Relaxed crystal structures

LaNiAs (P63/mmc), relaxed in PBE:
{"group": "P6_3/mmc", "cell": {"a": 4.177, "c": 8.239}, "sites": [["La", "2a", 0, 0, 0], ["Ni", "2c", "1/3", "2/3", 0.25], ["As", "2d", "1/3", "2/3", 0.75]]}

KLiTe (P63/mmc), relaxed in PBE:
{"group": "P6_3/mmc", "cell": {"a": 4.771, "c": 9.702}, "sites": [["K", "2a", 0, 0, 0], ["Li", "2c", "1/3", "2/3", 0.25], ["Te", "2d", "1/3", "2/3", 0.75]]}

YAs (Fm-3m), relaxed in PBE:
{"group": "Fm-3m", "cell": {"a": 5.825}, "sites": [["Y", "4a", 0, 0, 0], ["As", "4b", 0.5, 0.5, 0.5]]}

LaNiTe (P63/mmc), relaxed in PBE:
{"group": "P6_3/mmc", "cell": {"a": 4.317, "c": 8.792}, "sites": [["La", "2a", 0, 0, 0], ["Ni", "2c", "1/3", "2/3", 0.25], ["Te", "2d", "1/3", "2/3", 0.75]]}

SmNiAs (P63/mmc), relaxed in PBE:
{"group": "P6_3/mmc", "cell": {"a": 4.09, "c": 7.962}, "sites": [["Sm", "2a", 0, 0, 0], ["Ni", "2c", "1/3", "2/3", 0.25], ["As", "2d", "1/3", "2/3", 0.75]]}

LiSrAs (P63/mmc), relaxed in PBE:
{"group": "P6_3/mmc", "cell": {"a": 4.501, "c": 8.199}, "sites": [["Sr", "2a", 0, 0, 0], ["Li", "2c", "1/3", "2/3", 0.25], ["As", "2d", "1/3", "2/3", 0.75]]}

LaAuGe (P63/mmc), relaxed in PBE:
{"group": "P6_3/mmc", "cell": {"a": 4.519, "c": 8.234}, "sites": [["La", "2a", 0, 0, 0], ["Au", "2c", "1/3", "2/3", 0.25], ["Ge", "2d", "1/3", "2/3", 0.75]]}

LaAuAs (P63/mmc), relaxed in PBE:
{"group": "P6_3/mmc", "cell": {"a": 4.444, "c": 8.489}, "sites": [["La", "2a", 0, 0, 0], ["Au", "2c", "1/3", "2/3", 0.25], ["As", "2d", "1/3", "2/3", 0.75]]}

LiEuAs (P63/mmc), relaxed in PBE:
{"group": "P6_3/mmc", "cell": {"a": 4.439, "c": 7.761}, "sites": [["Eu", "2a", 0, 0, 0], ["Li", "2c", "1/3", "2/3", 0.25], ["As", "2d", "1/3", "2/3", 0.75]]}
